Relaxed structures from a DFT study of Cl substituting for Co at the coincidence interface of Si-terminated CoSi2(111) with N-terminated WC-type TaN(0001)

They can include metastable forms and reference structures, such as a clean host or a free molecule. Learned potentials proposed many of the starting structures, and made any amorphous part.

A periodic cell (ClCo34N48Si70Ta36), relaxed in r2SCAN with the first 45 atoms held:
189
Lattice="9.3964 3.255 0 -7.5171 6.51 0 -0.7754 0.2275 25.0582" pbc="T T T"
Ta 1.243 6.477 20.294
Ta -1.62 7.061 20.345
Ta -4.402 7.584 20.32
Ta 0.317 9.251 20.282
Ta 0.34 1.654 20.4
Ta -2.516 2.176 20.389
Ta 5.021 3.206 20.403
Ta 2.19 3.766 20.399
Ta -0.641 4.386 20.411
Ta -3.502 4.877 20.402
Ta -6.312 5.417 20.385
Ta 4.037 5.917 20.4
N -1.221 1.073 21.616
N 5.325 4.849 21.649
N 1.466 8.096 21.562
N -2.223 3.815 21.657
N -5.101 4.271 21.656
N -0.349 6.086 21.668
N -5.903 7.038 21.727
N -1.121 8.677 21.718
N 3.455 2.626 21.77
N 0.604 3.313 21.799
N 2.375 5.402 21.755
N -3.159 6.54 21.75
Si 0.085 7.573 22.545
Si -4.241 7.507 22.83
Si 1.646 4.193 22.98
Si -0.588 0.895 23.198
Si -2.207 4.074 23.346
Si 5.314 4.475 23.313
Si 3.679 7.435 23.266
Co -2.213 6.383 23.612
Co -6.064 6.495 23.664
Co 6.92 2.899 23.793
Co 3.489 3.047 23.754
Co 1.75 6.306 23.801
Co -0.223 3.015 23.899
Co -4.011 3.235 24.411
Si -0.274 5.268 24.539
Si -4.089 5.486 24.519
Si 1.522 8.485 24.531
Si -2.158 1.924 24.7
Si 1.625 2.029 24.684
Si 3.479 5.184 24.723
Si -2.314 8.387 24.719
Si -5.227 6.031 0.986
Si -1.395 5.995 0.98
Si 2.33 6.008 1.028
Si 0.401 9.22 1.041
Si 0.468 2.742 1.105
Si 4.201 2.753 1.089
Si 6.047 5.88 1.444
Co -3.315 4.865 1.679
Co 0.444 4.92 1.776
Co 2.306 8.175 1.753
Co -1.415 1.606 1.882
Co 2.348 1.631 1.86
Co 4.143 4.874 1.923
Co -1.467 8.117 1.864
Si 0.471 0.545 2.603
Si -1.412 3.824 2.602
Si 2.273 3.795 2.64
Si -3.326 7.01 2.61
Si 0.441 7.066 2.597
Si 4.152 7.095 2.606
Si 6.067 3.74 2.666
Si -3.336 4.847 4.066
Si 0.426 4.859 4.109
Si 2.296 8.119 4.093
Si -1.464 1.586 4.171
Si 2.315 1.593 4.158
Si 4.16 4.836 4.196
Si -1.451 8.088 4.156
Co 0.421 0.509 4.886
Co -1.461 3.769 4.875
Co 2.28 3.758 4.934
Co 6.047 3.751 4.925
Co -3.32 6.991 4.893
Co 0.443 7.011 4.891
Co 4.166 7.027 4.886
Si -5.22 5.929 5.632
Si 6.052 5.934 5.643
Si 0.417 9.174 5.643
Si 0.404 2.672 5.68
Si 4.173 2.66 5.68
Si -1.434 5.918 5.663
Si 2.297 5.928 5.697
Si 0.366 0.475 7.15
Si -1.45 3.714 7.155
Si 6.04 3.707 7.189
Si 2.288 3.75 7.194
Si -3.299 6.986 7.159
Si 0.426 6.975 7.174
Si 4.131 6.962 7.173
Co -5.252 5.923 7.933
Co 6.047 5.873 7.94
Co 0.413 9.141 7.938
Co 0.402 2.632 8.025
Co 4.168 2.641 8.019
Co -1.431 5.885 8.004
Co 2.264 5.857 8.057
Si -3.352 4.791 8.449
Si 2.294 1.56 8.453
Si -1.505 1.509 8.743
Si -1.44 8.049 8.738
Si 2.249 8.034 8.699
Si 0.429 4.781 8.817
Si 4.163 4.843 8.766
Si -5.34 5.688 10.128
Si 0.173 2.677 10.216
Si 4.449 2.798 10.221
Si 6.07 5.829 10.223
Si 0.391 9.143 10.177
Si -1.311 5.859 10.265
Si 2.242 5.789 10.377
Co -3.371 4.86 10.608
Cl 2.256 1.606 10.938
Co 2.234 8.018 10.982
Co -1.447 1.453 11.128
Co 4.233 4.83 11.081
Co -1.429 8.068 11.078
Co 0.342 4.549 11.37
Si -1.74 3.713 11.643
Si -3.114 6.765 11.619
Si 4.247 7.072 11.636
Si 0.402 6.982 11.853
Si 6.102 3.732 12.02
Si 2.421 3.989 12.279
Si -7.437 6.588 12.272
N 1.538 8.182 13.043
N -1.207 1.068 13.122
N -1.287 8.789 13.107
N 0.734 3.397 13.206
N 5.308 4.8 13.18
N -0.205 6.06 13.2
N 3.333 2.811 13.313
N -2.178 3.814 13.284
N -5.024 4.294 13.284
N -3.197 6.545 13.278
N -6.077 7.019 13.251
N 2.512 5.369 13.387
Ta 0.294 1.694 14.545
Ta -2.504 2.174 14.524
Ta -0.603 4.392 14.519
Ta -3.453 4.888 14.541
Ta -1.582 7.09 14.493
Ta -4.46 7.62 14.52
Ta 0.282 9.234 14.514
Ta 4.959 3.241 14.568
Ta -6.27 5.407 14.566
Ta 4.086 5.945 14.575
Ta 1.288 6.533 14.58
Ta 2.169 3.818 14.736
N -1.268 1.104 16.011
N -2.199 3.807 16.009
N -5.018 4.338 16.029
N 5.321 4.877 16.04
N -0.321 5.988 16.007
N -3.153 6.522 15.995
N -5.982 7.067 16.025
N 1.555 8.156 16.025
N -1.268 8.681 16
N 3.431 2.703 16.077
N 0.583 3.279 16.071
N 2.507 5.445 16.094
Ta -1.587 7.056 17.431
Ta 0.299 9.236 17.428
Ta 0.291 1.639 17.469
Ta -2.519 2.182 17.463
Ta 5.002 3.256 17.473
Ta 2.175 3.799 17.519
Ta -0.654 4.353 17.469
Ta -3.462 4.884 17.46
Ta -6.278 5.43 17.458
Ta 4.068 5.969 17.488
Ta 1.236 6.521 17.454
Ta -4.404 7.59 17.451
N -1.257 1.109 18.883
N 3.444 2.707 18.91
N 0.603 3.272 18.926
N -2.214 3.813 18.919
N -5.041 4.335 18.914
N 5.317 4.87 18.919
N 2.496 5.413 18.902
N -0.344 5.98 18.872
N -3.156 6.5 18.88
N -5.979 7.05 18.896
N 1.552 8.143 18.85
N -1.265 8.677 18.868

A periodic cell (ClCo34N48Si70Ta36), relaxed in r2SCAN with the first 45 atoms held:
189
Lattice="9.3964 3.255 0 -7.5171 6.51 0 -0.7754 0.2275 25.0582" pbc="T T T"
Ta 1.243 6.477 20.294
Ta -1.62 7.061 20.345
Ta -4.402 7.584 20.32
Ta 0.317 9.251 20.282
Ta 0.34 1.654 20.4
Ta -2.516 2.176 20.389
Ta 5.021 3.206 20.403
Ta 2.19 3.766 20.399
Ta -0.641 4.386 20.411
Ta -3.502 4.877 20.402
Ta -6.312 5.417 20.385
Ta 4.037 5.917 20.4
N -1.221 1.073 21.616
N 5.325 4.849 21.649
N 1.466 8.096 21.562
N -2.223 3.815 21.657
N -5.101 4.271 21.656
N -0.349 6.086 21.668
N -5.903 7.038 21.727
N -1.121 8.677 21.718
N 3.455 2.626 21.77
N 0.604 3.313 21.799
N 2.375 5.402 21.755
N -3.159 6.54 21.75
Si 0.085 7.573 22.545
Si -4.241 7.507 22.83
Si 1.646 4.193 22.98
Si -0.588 0.895 23.198
Si -2.207 4.074 23.346
Si 5.314 4.475 23.313
Si 3.679 7.435 23.266
Co -2.213 6.383 23.612
Co -6.064 6.495 23.664
Co 6.92 2.899 23.793
Co 3.489 3.047 23.754
Co 1.75 6.306 23.801
Co -0.223 3.015 23.899
Co -4.011 3.235 24.411
Si -0.274 5.268 24.539
Si -4.089 5.486 24.519
Si 1.522 8.485 24.531
Si -2.158 1.924 24.7
Si 1.625 2.029 24.684
Si 3.479 5.184 24.723
Si -2.314 8.387 24.719
Si -1.389 6.018 0.974
Si 2.337 6.039 1.027
Si -5.219 6.057 0.982
Si 0.404 9.249 1.04
Si 0.466 2.77 1.1
Si 4.199 2.781 1.086
Si 6.056 5.917 1.449
Co -3.3 4.9 1.678
Co 2.314 8.214 1.75
Co 0.45 4.95 1.767
Co -1.412 1.634 1.883
Co 2.344 1.661 1.851
Co 4.152 4.907 1.921
Co -1.467 8.152 1.856
Si 0.471 0.583 2.622
Si 2.279 3.829 2.63
Si -1.401 3.855 2.606
Si -3.326 7.051 2.592
Si 0.448 7.107 2.559
Si 4.165 7.138 2.594
Si 6.071 3.777 2.671
Si 2.308 1.662 4.138
Si -3.312 4.907 4.053
Si 0.437 4.915 4.091
Si -1.457 8.169 4.144
Si 2.326 8.201 4.084
Si -1.451 1.641 4.169
Si 4.173 4.913 4.192
Co 0.46 7.097 4.827
Co 0.436 0.593 4.928
Co -1.438 3.812 4.888
Co 2.288 3.816 4.922
Co 6.05 3.829 4.943
Co -3.345 7.064 4.865
Co 4.206 7.121 4.867
Si -1.43 6.008 5.54
Si 2.318 6.017 5.605
Si 0.435 9.252 5.636
Si 0.425 2.74 5.717
Si 4.176 2.724 5.671
Si -5.219 6.013 5.678
Si 6.066 6.008 5.669
Si -3.372 7.108 7.13
Si 0.463 7.123 7.098
Si 4.178 7.126 7.12
Si 0.412 0.592 7.201
Si -1.439 3.776 7.155
Si 2.289 3.784 7.174
Si 6.077 3.789 7.193
Co -1.436 6.038 7.792
Co 2.35 6.008 7.907
Co 0.422 9.249 7.943
Co 4.162 2.708 8.025
Co 6.043 5.994 8.041
Co -5.261 6.004 8.053
Co 0.447 2.755 8.152
Si 4.169 4.894 8.417
Si -3.28 4.981 8.381
Si 0.41 4.981 8.438
Si -1.437 8.128 8.712
Si -1.421 1.598 8.759
Si 2.302 1.639 8.819
Si 2.251 8.145 8.754
Si -1.507 5.855 10.067
Si 2.041 5.993 10.095
Si 6.235 5.802 10.239
Si 0.349 9.125 10.173
Si 4.186 2.358 10.254
Si -5.416 6.055 10.314
Si 0.506 2.366 10.451
Co -3.495 4.687 10.508
Co 0.385 4.592 10.6
Cl 4.03 4.591 10.93
Co -1.452 1.446 11.083
Co 2.029 7.917 11.139
Co -1.455 8.048 11.075
Co 2.462 1.547 11.469
Si -1.616 3.777 11.613
Si -3.26 6.628 11.61
Si 0.174 6.529 11.709
Si 4.122 7.295 11.654
Si -7.439 6.596 12.239
Si 6.375 3.742 12.281
Si 1.861 3.875 12.262
N -1.289 1.019 13.095
N -1.28 8.721 13.122
N 3.222 2.739 13.165
N -6.074 7.095 13.175
N 1.617 8.241 13.151
N -2.131 3.796 13.266
N -5.019 4.303 13.297
N 5.402 4.8 13.251
N 2.431 5.304 13.283
N -0.289 6.026 13.286
N -3.153 6.476 13.292
N 0.641 3.3 13.39
Ta 4.934 3.216 14.546
Ta -3.45 4.862 14.548
Ta 4.068 5.896 14.521
Ta 1.275 6.527 14.542
Ta -1.587 7.081 14.532
Ta -4.451 7.6 14.503
Ta 0.294 9.196 14.544
Ta 0.277 1.664 14.596
Ta -2.504 2.17 14.571
Ta -0.629 4.373 14.585
Ta -6.256 5.412 14.565
Ta 2.165 3.788 14.721
N -1.275 1.086 16.043
N -2.206 3.795 16.037
N -5.023 4.313 16.02
N 5.307 4.861 16.031
N -0.321 5.985 16.025
N -3.157 6.505 16.003
N -5.978 7.06 16.029
N 1.561 8.142 16.015
N -1.28 8.68 16.014
N 3.427 2.679 16.059
N 0.594 3.257 16.101
N 2.505 5.434 16.062
Ta 1.238 6.511 17.446
Ta -1.591 7.049 17.442
Ta -4.406 7.579 17.45
Ta 0.295 9.224 17.438
Ta 0.291 1.627 17.487
Ta -2.526 2.172 17.476
Ta 4.996 3.248 17.468
Ta 2.178 3.791 17.514
Ta -0.653 4.345 17.489
Ta -3.468 4.873 17.465
Ta -6.277 5.418 17.456
Ta 4.062 5.959 17.474
N 1.553 8.135 18.849
N -1.259 1.104 18.89
N 3.442 2.701 18.908
N 0.607 3.267 18.932
N -2.216 3.809 18.925
N -5.043 4.327 18.913
N 5.311 4.864 18.918
N 2.495 5.409 18.899
N -0.342 5.977 18.876
N -3.158 6.494 18.884
N -5.977 7.042 18.899
N -1.269 8.674 18.871

A periodic cell (ClCo34N48Si70Ta36), relaxed in r2SCAN with the first 45 atoms held:
189
Lattice="9.3964 3.255 0 -7.5171 6.51 0 -0.7754 0.2275 25.0582" pbc="T T T"
Ta 1.243 6.477 20.294
Ta -1.62 7.061 20.345
Ta -4.402 7.584 20.32
Ta 0.317 9.251 20.282
Ta 0.34 1.654 20.4
Ta -2.516 2.176 20.389
Ta 5.021 3.206 20.403
Ta 2.19 3.766 20.399
Ta -0.641 4.386 20.411
Ta -3.502 4.877 20.402
Ta -6.312 5.417 20.385
Ta 4.037 5.917 20.4
N -1.221 1.073 21.616
N 5.325 4.849 21.649
N 1.466 8.096 21.562
N -2.223 3.815 21.657
N -5.101 4.271 21.656
N -0.349 6.086 21.668
N -5.903 7.038 21.727
N -1.121 8.677 21.718
N 3.455 2.626 21.77
N 0.604 3.313 21.799
N 2.375 5.402 21.755
N -3.159 6.54 21.75
Si 0.085 7.573 22.545
Si -4.241 7.507 22.83
Si 1.646 4.193 22.98
Si -0.588 0.895 23.198
Si -2.207 4.074 23.346
Si 5.314 4.475 23.313
Si 3.679 7.435 23.266
Co -2.213 6.383 23.612
Co -6.064 6.495 23.664
Co 6.92 2.899 23.793
Co 3.489 3.047 23.754
Co 1.75 6.306 23.801
Co -0.223 3.015 23.899
Co -4.011 3.235 24.411
Si -0.274 5.268 24.539
Si -4.089 5.486 24.519
Si 1.522 8.485 24.531
Si -2.158 1.924 24.7
Si 1.625 2.029 24.684
Si 3.479 5.184 24.723
Si -2.314 8.387 24.719
Si -5.241 6.037 0.983
Si -1.41 6.004 0.976
Si 2.313 6.022 1.022
Si 0.374 9.231 1.044
Si 0.447 2.75 1.103
Si 4.176 2.764 1.085
Si 6.02 5.892 1.444
Co -3.324 4.879 1.68
Co 2.281 8.194 1.748
Co 0.426 4.933 1.767
Co -1.443 1.617 1.886
Co 2.319 1.635 1.854
Co 4.117 4.886 1.915
Co -1.503 8.129 1.86
Si 0.437 0.556 2.623
Si -1.431 3.835 2.598
Si 2.246 3.802 2.635
Si -3.363 7.022 2.615
Si 0.411 7.083 2.562
Si 4.13 7.119 2.574
Si 6.036 3.75 2.672
Si 2.246 1.607 4.142
Si -3.366 4.867 4.064
Si 0.38 4.869 4.093
Si -1.54 8.106 4.147
Si 2.253 8.148 4.086
Si -1.517 1.587 4.178
Si 4.112 4.84 4.177
Co 0.363 7.048 4.837
Co 4.144 7.051 4.837
Co 0.372 0.533 4.928
Co 5.974 3.749 4.939
Co -1.488 3.773 4.879
Co 2.227 3.752 4.919
Co -3.425 7.018 4.909
Si 2.243 5.964 5.538
Si -1.522 5.947 5.601
Si 6.012 5.944 5.623
Si 0.364 9.204 5.644
Si 0.363 2.678 5.727
Si 4.096 2.665 5.717
Si -5.297 5.931 5.686
Si 4.115 6.986 7.097
Si 0.285 7.062 7.092
Si 0.343 0.508 7.214
Si -1.526 3.708 7.151
Si 2.222 3.721 7.17
Si 5.943 3.701 7.196
Si -3.498 7.035 7.185
Co 2.204 5.966 7.787
Co -1.625 5.939 7.901
Co 6.013 5.87 7.935
Co 0.319 9.184 7.944
Co -5.343 5.84 8.046
Co 4.034 2.652 8.126
Co 0.368 2.693 8.15
Si 0.325 4.931 8.375
Si -3.439 4.788 8.46
Si 4.05 4.899 8.531
Si 2.115 8.012 8.717
Si 2.225 1.466 8.844
Si -1.516 1.552 8.786
Si -1.544 8.093 8.761
Si 2.114 5.819 10.063
Si -1.462 5.955 10.107
Si 5.91 5.37 10.161
Si 0.311 9.12 10.159
Si -5.66 5.725 10.253
Si 0.396 2.2 10.354
Si 4.113 2.377 10.402
Co 0.31 4.49 10.493
Co 3.863 4.566 10.714
Cl -3.583 4.153 10.907
Co 1.928 7.846 11.138
Co 2.245 1.129 11.207
Co -1.568 1.34 11.193
Co -1.344 8.008 11.158
Si -3.259 6.741 11.576
Si 0.241 6.37 11.695
Si 2.195 3.336 11.979
Si 5.787 3.723 11.999
Si -0.827 3.445 12.098
Si 3.455 6.39 12.126
Si -7.429 6.575 12.253
N 1.631 8.254 13.144
N -1.292 8.793 13.109
N -1.179 1.047 13.151
N 0.627 3.27 13.2
N -3.141 6.487 13.243
N -6.014 7.064 13.167
N 3.32 2.79 13.286
N -2.061 3.789 13.252
N -5.064 4.211 13.251
N 5.345 4.824 13.3
N 2.537 5.478 13.323
N -0.251 6.015 13.3
Ta -2.474 2.165 14.543
Ta -3.437 4.844 14.492
Ta -1.583 7.091 14.503
Ta -4.428 7.589 14.511
Ta 0.296 9.225 14.516
Ta 0.324 1.655 14.585
Ta 4.952 3.23 14.576
Ta 2.169 3.847 14.635
Ta -0.597 4.401 14.617
Ta -6.226 5.411 14.552
Ta 4.114 5.926 14.649
Ta 1.269 6.567 14.576
N -1.254 1.095 16.026
N 3.417 2.712 16.047
N -2.191 3.799 16.027
N -5 4.331 16.038
N -0.318 6.002 16.026
N -3.144 6.506 15.982
N -5.955 7.059 16.024
N 1.572 8.157 16.024
N -1.269 8.683 16.007
N 0.618 3.27 16.073
N 5.344 4.861 16.065
N 2.51 5.438 16.077
Ta -1.585 7.056 17.436
Ta -4.396 7.589 17.444
Ta 0.306 9.231 17.431
Ta 0.305 1.634 17.477
Ta -2.509 2.176 17.476
Ta 5.003 3.251 17.475
Ta 2.183 3.799 17.498
Ta -0.642 4.35 17.487
Ta -3.454 4.881 17.458
Ta -6.267 5.427 17.457
Ta 4.075 5.964 17.5
Ta 1.245 6.519 17.455
N 1.559 8.141 18.85
N -1.25 1.107 18.887
N 3.442 2.707 18.905
N 0.615 3.27 18.927
N -2.209 3.812 18.922
N -5.036 4.335 18.916
N 5.321 4.865 18.924
N 2.497 5.409 18.901
N -0.34 5.982 18.875
N -3.154 6.498 18.879
N -5.971 7.047 18.896
N -1.263 8.676 18.869

A periodic cell (Co35N48Si70Ta36), relaxed in r2SCAN with the first 45 atoms held:
189
Lattice="9.3964 3.255 0 -7.5171 6.51 0 -0.7754 0.2275 25.0582" pbc="T T T"
Ta 1.243 6.477 20.294
Ta -1.62 7.061 20.345
Ta -4.402 7.584 20.32
Ta 0.317 9.251 20.282
Ta 0.34 1.654 20.4
Ta -2.516 2.176 20.389
Ta 5.021 3.206 20.403
Ta 2.19 3.766 20.399
Ta -0.641 4.386 20.411
Ta -3.502 4.877 20.402
Ta -6.312 5.417 20.385
Ta 4.037 5.917 20.4
N -1.221 1.073 21.616
N 5.325 4.849 21.649
N 1.466 8.096 21.562
N -2.223 3.815 21.657
N -5.101 4.271 21.656
N -0.349 6.086 21.668
N -5.903 7.038 21.727
N -1.121 8.677 21.718
N 3.455 2.626 21.77
N 0.604 3.313 21.799
N 2.375 5.402 21.755
N -3.159 6.54 21.75
Si 0.085 7.573 22.545
Si -4.241 7.507 22.83
Si 1.646 4.193 22.98
Si -0.588 0.895 23.198
Si -2.207 4.074 23.346
Si 5.314 4.475 23.313
Si 3.679 7.435 23.266
Co -2.213 6.383 23.612
Co -6.064 6.495 23.664
Co 6.92 2.899 23.793
Co 3.489 3.047 23.754
Co 1.75 6.306 23.801
Co -0.223 3.015 23.899
Co -4.011 3.235 24.411
Si -0.274 5.268 24.539
Si -4.089 5.486 24.519
Si 1.522 8.485 24.531
Si -2.158 1.924 24.7
Si 1.625 2.029 24.684
Si 3.479 5.184 24.723
Si -2.314 8.387 24.719
Si -5.245 6.009 0.989
Si -1.41 5.981 0.982
Si 2.312 5.988 1.033
Si 0.45 2.715 1.114
Si 4.177 2.736 1.094
Si 0.374 9.2 1.052
Si 6.026 5.849 1.445
Co -3.326 4.843 1.681
Co 0.423 4.9 1.779
Co 2.281 8.157 1.761
Co -1.435 1.577 1.906
Co 2.32 1.599 1.87
Co 4.119 4.852 1.933
Co -1.505 8.098 1.874
Si -1.434 3.796 2.612
Si -3.361 6.977 2.636
Si 0.407 7.045 2.596
Si 4.132 7.08 2.592
Si 0.441 0.51 2.654
Si 6.037 3.713 2.703
Si 2.245 3.763 2.651
Si -3.373 4.795 4.079
Si 0.376 4.804 4.118
Si 2.25 8.07 4.109
Si -1.513 1.505 4.211
Si 2.248 1.529 4.172
Si 4.112 4.756 4.207
Si -1.533 8.033 4.171
Co -1.498 3.699 4.896
Co 2.223 3.679 4.937
Co -3.413 6.933 4.935
Co 0.363 6.975 4.884
Co 4.137 6.965 4.861
Co 0.374 0.441 4.967
Co 5.978 3.67 4.983
Si 2.243 5.886 5.6
Si 0.351 2.596 5.745
Si -5.284 5.839 5.723
Si -1.521 5.863 5.652
Si 6.007 5.869 5.661
Si 0.362 9.12 5.71
Si 4.09 2.573 5.753
Si 4.127 6.889 7.145
Si -1.562 3.609 7.189
Si 2.211 3.624 7.193
Si -3.48 6.892 7.237
Si 0.288 6.954 7.163
Si 0.346 0.384 7.263
Si 5.932 3.585 7.258
Co 2.2 5.85 7.864
Co -1.619 5.812 7.954
Co 5.978 5.768 7.966
Co 0.307 9.073 8.029
Co 4.004 2.522 8.142
Co 0.357 2.573 8.125
Co -5.299 5.712 8.063
Si 0.287 4.808 8.443
Si 4.067 4.758 8.594
Si -1.59 1.452 8.836
Si -3.407 4.607 8.821
Si -1.578 7.936 8.821
Si 2.16 7.978 8.778
Si 2.184 1.316 8.872
Si 2.191 5.887 10.103
Si -1.515 5.587 10.223
Si 0.323 2.152 10.328
Si -5.259 5.374 10.335
Si 5.811 5.575 10.261
Si 0.236 9.017 10.281
Si 4.019 2.238 10.412
Co 0.561 4.459 10.56
Co 3.78 4.465 10.773
Co -1.519 7.803 11.127
Co 2.05 7.878 11.142
Co 2.034 0.955 11.196
Co -1.682 1.374 11.189
Co -3.244 4.37 11.199
Si 0.252 6.455 11.637
Si -3.419 6.59 11.619
Si 2.15 3.114 11.98
Si -0.866 3.464 11.985
Si 5.745 3.656 11.968
Si 3.597 6.391 12.081
Si -7.467 6.62 12.246
N -1.19 1.069 13.146
N -2.119 3.825 13.136
N 1.651 8.284 13.124
N -1.313 8.792 13.109
N 0.619 3.269 13.155
N -4.999 4.242 13.215
N -0.235 6.048 13.25
N -6.017 7.082 13.18
N 3.315 2.784 13.293
N 5.334 4.822 13.274
N 2.589 5.518 13.294
N -3.179 6.549 13.295
Ta -2.477 2.176 14.512
Ta -3.421 4.87 14.501
Ta -6.212 5.434 14.534
Ta 1.289 6.583 14.534
Ta -1.575 7.109 14.488
Ta -4.431 7.623 14.54
Ta 0.293 9.24 14.503
Ta 0.312 1.681 14.576
Ta 4.952 3.253 14.578
Ta 2.17 3.885 14.608
Ta -0.601 4.421 14.555
Ta 4.132 5.949 14.633
N -1.258 1.109 16.012
N 3.416 2.732 16.047
N 0.614 3.291 16.048
N -2.187 3.815 16.005
N -4.99 4.35 16.031
N -0.311 6.009 15.998
N -3.139 6.523 15.988
N -5.96 7.073 16.025
N 1.577 8.168 16.004
N -1.265 8.694 15.998
N 5.347 4.876 16.055
N 2.517 5.458 16.058
Ta 1.246 6.528 17.439
Ta -1.58 7.064 17.429
Ta -4.396 7.601 17.448
Ta 0.307 9.24 17.423
Ta 0.304 1.647 17.469
Ta -2.506 2.187 17.466
Ta 5.005 3.262 17.472
Ta 2.182 3.812 17.486
Ta -0.64 4.36 17.467
Ta -3.45 4.891 17.456
Ta -6.267 5.436 17.451
Ta 4.076 5.975 17.493
N 1.559 8.145 18.844
N -1.25 1.112 18.882
N 3.442 2.715 18.903
N 0.614 3.277 18.92
N -2.206 3.817 18.917
N -5.035 4.341 18.913
N 5.323 4.872 18.92
N 2.497 5.415 18.894
N -0.337 5.985 18.867
N -3.151 6.504 18.877
N -5.972 7.053 18.894
N -1.262 8.681 18.866

A periodic cell (ClCo34N48Si70Ta36), relaxed in r2SCAN with the first 45 atoms held:
189
Lattice="9.3964 3.255 0 -7.5171 6.51 0 -0.7754 0.2275 25.0582" pbc="T T T"
Ta 1.243 6.477 20.294
Ta -1.62 7.061 20.345
Ta -4.402 7.584 20.32
Ta 0.317 9.251 20.282
Ta 0.34 1.654 20.4
Ta -2.516 2.176 20.389
Ta 5.021 3.206 20.403
Ta 2.19 3.766 20.399
Ta -0.641 4.386 20.411
Ta -3.502 4.877 20.402
Ta -6.312 5.417 20.385
Ta 4.037 5.917 20.4
N -1.221 1.073 21.616
N 5.325 4.849 21.649
N 1.466 8.096 21.562
N -2.223 3.815 21.657
N -5.101 4.271 21.656
N -0.349 6.086 21.668
N -5.903 7.038 21.727
N -1.121 8.677 21.718
N 3.455 2.626 21.77
N 0.604 3.313 21.799
N 2.375 5.402 21.755
N -3.159 6.54 21.75
Si 0.085 7.573 22.545
Si -4.241 7.507 22.83
Si 1.646 4.193 22.98
Si -0.588 0.895 23.198
Si -2.207 4.074 23.346
Si 5.314 4.475 23.313
Si 3.679 7.435 23.266
Co -2.213 6.383 23.612
Co -6.064 6.495 23.664
Co 6.92 2.899 23.793
Co 3.489 3.047 23.754
Co 1.75 6.306 23.801
Co -0.223 3.015 23.899
Co -4.011 3.235 24.411
Si -0.274 5.268 24.539
Si -4.089 5.486 24.519
Si 1.522 8.485 24.531
Si -2.158 1.924 24.7
Si 1.625 2.029 24.684
Si 3.479 5.184 24.723
Si -2.314 8.387 24.719
Si -1.429 6.026 0.986
Si 2.297 6.043 1.026
Si -5.257 6.064 0.982
Si 0.363 9.258 1.044
Si 0.43 2.781 1.103
Si 4.168 2.785 1.088
Si 5.983 5.933 1.451
Co -3.353 4.915 1.688
Co 2.267 8.218 1.748
Co 0.406 4.957 1.782
Co -1.472 1.656 1.875
Co 2.302 1.671 1.854
Co 4.095 4.908 1.927
Co -1.507 8.158 1.866
Si 0.415 0.593 2.597
Si 2.224 3.835 2.646
Si -1.463 3.871 2.607
Si -3.376 7.066 2.613
Si 0.401 7.112 2.577
Si 4.102 7.143 2.607
Si 6.013 3.787 2.678
Si 2.218 1.682 4.149
Si -3.42 4.929 4.072
Si 0.334 4.931 4.117
Si 2.221 8.2 4.086
Si -1.56 1.664 4.167
Si 4.069 4.923 4.198
Si -1.546 8.183 4.16
Co 0.326 0.594 4.879
Co -1.563 3.835 4.886
Co 2.189 3.842 4.939
Co 5.944 3.846 4.949
Co -3.429 7.093 4.893
Co 0.356 7.106 4.86
Co 4.088 7.118 4.882
Si -5.324 6.026 5.641
Si -1.54 6.017 5.602
Si 0.326 9.272 5.638
Si 0.309 2.75 5.683
Si 4.068 2.755 5.701
Si 2.207 6.024 5.672
Si 5.94 6.019 5.691
Si 0.319 7.138 7.129
Si 0.259 0.601 7.165
Si -1.613 3.795 7.154
Si 2.169 3.816 7.199
Si 5.895 3.852 7.215
Si 4.012 7.094 7.158
Si -3.483 7.152 7.168
Co -5.396 6.029 7.935
Co -1.549 6.028 7.891
Co 0.264 9.266 7.936
Co 0.264 2.739 8.028
Co 2.156 6.009 8.019
Co 4.006 2.789 8.062
Co 5.882 6.019 8.058
Si 0.277 4.914 8.438
Si -3.485 4.986 8.4
Si -1.615 8.217 8.691
Si 2.122 8.217 8.74
Si -1.644 1.643 8.753
Si 2.172 1.65 8.775
Si 3.99 4.905 8.816
Si -1.772 6.148 10.086
Si 0.244 2.39 10.24
Si -5.464 5.974 10.219
Si 2.289 6.145 10.215
Si 0.243 9.23 10.178
Si 5.77 5.798 10.304
Si 3.939 2.799 10.38
Co -3.465 4.827 10.55
Cl 0.33 4.859 10.931
Co -1.66 8.168 10.973
Co 2.118 1.548 11.083
Co -1.658 1.569 11.093
Co 2.012 8.15 11.125
Co 3.813 5.041 11.388
Si -1.962 3.688 11.63
Si -3.482 6.861 11.624
Si 4.131 7.275 11.635
Si 5.89 3.752 11.872
Si 0.2 0.471 12.013
Si 2.242 3.528 12.287
Si 0.035 7.479 12.268
N -1.203 8.685 13.035
N -1.145 1.058 13.113
N 1.522 8.095 13.117
N 5.345 4.738 13.2
N 2.566 5.247 13.194
N -0.291 6.086 13.245
N -6.017 7.103 13.19
N 0.757 3.296 13.317
N -2.141 3.83 13.289
N -5.006 4.312 13.287
N -3.168 6.531 13.281
N 3.384 2.73 13.385
Ta -2.475 2.158 14.505
Ta -0.578 4.382 14.527
Ta -3.447 4.876 14.546
Ta -6.274 5.41 14.52
Ta 4.094 5.91 14.518
Ta 1.308 6.482 14.537
Ta 0.331 9.237 14.513
Ta 0.318 1.672 14.574
Ta 5.003 3.205 14.584
Ta -1.587 7.059 14.562
Ta -4.419 7.584 14.569
Ta 2.211 3.795 14.739
N -1.258 1.092 16.008
N -2.184 3.793 16.008
N -5.016 4.324 16.007
N 5.334 4.864 16.019
N -0.304 5.971 16.02
N -3.144 6.498 16.023
N -5.968 7.048 16.032
N 1.57 8.134 16
N -1.246 8.67 16.028
N 3.456 2.691 16.095
N 0.612 3.264 16.084
N 2.536 5.436 16.065
Ta -6.269 5.416 17.446
Ta 1.252 6.508 17.441
Ta -1.575 7.044 17.449
Ta 0.312 9.223 17.428
Ta 0.302 1.628 17.476
Ta -2.51 2.173 17.457
Ta 5.017 3.249 17.48
Ta 2.19 3.793 17.52
Ta -0.641 4.34 17.473
Ta -3.456 4.868 17.461
Ta 4.079 5.961 17.471
Ta -4.396 7.578 17.465
N 1.56 8.134 18.846
N -1.252 1.104 18.882
N 3.451 2.703 18.913
N 0.612 3.267 18.928
N -2.208 3.807 18.918
N -5.038 4.328 18.91
N 5.323 4.868 18.917
N 2.504 5.411 18.898
N -0.334 5.973 18.873
N -3.152 6.49 18.886
N -5.975 7.04 18.898
N -1.257 8.672 18.873
